Relaxed structures: Fm-3m NaCl(100) on Fm-3m MgSe(100)

5 cells of NaCl(100) on 5 of MgSe(100), with [03-1] along [01-3]; the film is strained by −1.8% and −1.8% in the plane and +0.9% along its normal. The learned potential PET-MAD placed the film on the substrate, for up to three pairs of terminations. DFT then relaxed up to 6 Å on each side of the interface, with the rest of the substrate held and the rest of the film rigid, and the same atoms of each slab alone.

The interface (35 Cl, 35 Mg, 35 Na and 35 Se atoms), relaxed in r2SCAN+rVV10:
140
Lattice="3.8544 7.7089 0 -7.7089 3.8544 0 0 0 50.4" pbc="T T F"
Se -1.921 1.92 6.823
Se -5.775 5.774 6.823
Se -1.921 5.774 6.823
Se 1.933 5.774 6.823
Se -1.921 9.629 6.823
Mg -3.849 3.851 7.036
Mg 0.005 3.851 7.036
Mg -3.849 7.705 7.036
Mg 0.005 7.705 7.036
Mg -3.849 11.56 7.036
Mg -1.926 1.928 9.56
Mg -5.781 5.783 9.56
Mg -1.926 5.783 9.56
Mg 1.928 5.783 9.56
Mg -1.926 9.637 9.56
Se -3.856 3.852 9.667
Se -0.002 3.852 9.667
Se -3.856 7.706 9.667
Se -0.002 7.706 9.667
Se 3.853 7.706 9.667
Mg 0 0 12.354
Se -1.927 1.927 12.354
Mg -3.854 3.854 12.354
Mg 0 3.854 12.354
Se -5.782 5.782 12.354
Se -1.927 5.782 12.354
Se 1.927 5.782 12.354
Mg -3.854 7.709 12.354
Mg 0 7.709 12.354
Se -1.927 9.636 12.354
Se 0 0 15.08
Mg -1.927 1.927 15.08
Se -3.854 3.854 15.08
Se 0 3.854 15.08
Mg -5.782 5.782 15.08
Mg -1.927 5.782 15.08
Mg 1.927 5.782 15.08
Se -3.854 7.709 15.08
Se 0 7.709 15.08
Mg -1.927 9.636 15.08
Mg 0 0 17.805
Se -1.927 1.927 17.805
Mg -3.854 3.854 17.805
Mg 0 3.854 17.805
Se -5.782 5.782 17.805
Se -1.927 5.782 17.805
Se 1.927 5.782 17.805
Mg -3.854 7.709 17.805
Mg 0 7.709 17.805
Se -1.927 9.636 17.805
Se 0.014 3.862 20.497
Se -3.859 7.724 20.497
Se 0.007 7.698 20.497
Se 3.842 7.705 20.497
Mg -1.944 1.954 20.587
Se -3.854 3.856 20.568
Mg -5.763 5.76 20.587
Mg -1.951 5.766 20.587
Mg 1.928 5.784 20.56
Mg -1.902 9.656 20.587
Mg -0.013 0.006 23.082
Mg 0.015 3.853 23.082
Mg -3.85 7.726 23.082
Mg -0.003 7.697 23.082
Se -1.907 1.927 23.325
Se -5.8 5.786 23.324
Se -1.924 5.803 23.325
Se -1.929 9.619 23.325
Mg -3.854 3.857 23.408
Se 1.928 5.784 23.412
Cl -3.862 3.86 26.095
Na 1.917 5.787 26.61
Na -1.174 3.451 26.706
Na -6.554 4.269 26.709
Na -3.455 6.551 26.707
Na -0.419 8.878 26.705
Cl 1.527 3.105 26.786
Cl -0.765 6.177 26.788
Cl 2.307 8.469 26.789
Cl -3.109 9.252 26.787
Na 1.518 3.107 29.512
Cl -1.205 3.473 29.519
Cl -6.526 4.244 29.519
Na -0.762 6.184 29.512
Cl -3.481 6.519 29.518
Na 2.314 8.465 29.513
Cl -0.397 8.907 29.519
Na -3.114 9.242 29.512
Na -3.865 3.859 29.602
Cl 1.916 5.785 29.564
Cl 1.53 3.088 32.335
Na -1.168 3.473 32.335
Cl -3.866 3.859 32.335
Na -6.564 4.244 32.335
Na 1.916 5.786 32.335
Cl -0.783 6.171 32.335
Na -3.481 6.557 32.335
Cl 2.301 8.484 32.335
Na -0.397 8.87 32.335
Cl -3.095 9.255 32.335
Na 1.53 3.088 35.137
Cl -1.168 3.473 35.137
Na -3.866 3.859 35.137
Cl -6.564 4.244 35.137
Cl 1.916 5.786 35.137
Na -0.783 6.171 35.137
Cl -3.481 6.557 35.137
Na 2.301 8.484 35.137
Cl -0.397 8.87 35.137
Na -3.095 9.255 35.137
Cl 1.53 3.088 37.938
Na -1.168 3.473 37.938
Cl -3.866 3.859 37.938
Na -6.564 4.244 37.938
Na 1.916 5.786 37.938
Cl -0.783 6.171 37.938
Na -3.481 6.557 37.938
Cl 2.301 8.484 37.938
Na -0.397 8.87 37.938
Cl -3.095 9.255 37.938
Cl -1.163 3.475 40.726
Cl -6.559 4.245 40.726
Cl 1.921 5.787 40.726
Cl -3.475 6.558 40.726
Cl -0.392 8.871 40.726
Na -1.542 0.781 40.756
Na 1.542 3.094 40.756
Na -3.854 3.865 40.756
Na -0.771 6.178 40.756
Na -3.084 9.261 40.756
Na -1.163 3.475 43.482
Na -6.559 4.246 43.482
Na 1.921 5.788 43.482
Na -3.475 6.559 43.482
Na -0.392 8.871 43.482
Cl -1.548 0.775 43.596
Cl 1.535 3.088 43.596
Cl -3.861 3.859 43.596
Cl -0.777 6.172 43.596
Cl -3.09 9.255 43.596

The strained slab of Fm-3m NaCl(100) alone (35 Cl and 35 Na atoms), relaxed in r2SCAN+rVV10:
70
Lattice="3.8544 7.7089 0 -7.7089 3.8544 0 0 0 30.24" pbc="T T F"
Cl 1.534 3.085 6.665
Cl -3.863 3.857 6.673
Cl -0.78 6.169 6.665
Cl 2.303 8.483 6.665
Cl -3.092 9.254 6.665
Na -1.165 3.473 6.78
Na -6.561 4.243 6.781
Na 1.918 5.786 6.78
Na -3.479 6.556 6.78
Na -0.393 8.869 6.781
Na 1.531 3.085 9.489
Cl -1.167 3.47 9.528
Na -3.865 3.857 9.497
Cl -6.565 4.24 9.529
Cl 1.916 5.783 9.526
Na -0.783 6.169 9.489
Cl -3.481 6.554 9.528
Na 2.301 8.483 9.489
Cl -0.397 8.865 9.528
Na -3.094 9.253 9.489
Cl 1.527 3.086 12.315
Na -1.171 3.471 12.315
Cl -3.869 3.856 12.315
Na -6.567 4.242 12.315
Na 1.913 5.784 12.315
Cl -0.785 6.169 12.315
Na -3.483 6.555 12.315
Cl 2.298 8.482 12.315
Na -0.4 8.867 12.315
Cl -3.098 9.253 12.315
Na 1.527 3.086 15.116
Cl -1.171 3.471 15.116
Na -3.869 3.856 15.116
Cl -6.567 4.242 15.116
Cl 1.913 5.784 15.116
Na -0.785 6.169 15.116
Cl -3.483 6.555 15.116
Na 2.298 8.482 15.116
Cl -0.4 8.867 15.116
Na -3.098 9.253 15.116
Cl 1.527 3.086 17.918
Na -1.171 3.471 17.918
Cl -3.869 3.856 17.918
Na -6.567 4.242 17.918
Na 1.913 5.784 17.918
Cl -0.785 6.169 17.918
Na -3.483 6.555 17.918
Cl 2.298 8.482 17.918
Na -0.4 8.867 17.918
Cl -3.098 9.253 17.918
Na -1.544 0.779 20.736
Na 1.539 3.092 20.736
Cl -1.165 3.472 20.706
Na -3.857 3.862 20.736
Cl -6.562 4.243 20.706
Cl 1.918 5.785 20.706
Na -0.774 6.175 20.736
Cl -3.478 6.556 20.706
Cl -0.395 8.868 20.706
Na -3.086 9.259 20.736
Na -1.165 3.473 23.462
Na -6.561 4.244 23.462
Na 1.918 5.785 23.462
Na -3.478 6.556 23.462
Na -0.394 8.869 23.462
Cl 1.533 3.086 23.575
Cl -3.864 3.857 23.575
Cl -0.78 6.169 23.575
Cl 2.304 8.482 23.575
Cl -3.093 9.253 23.575
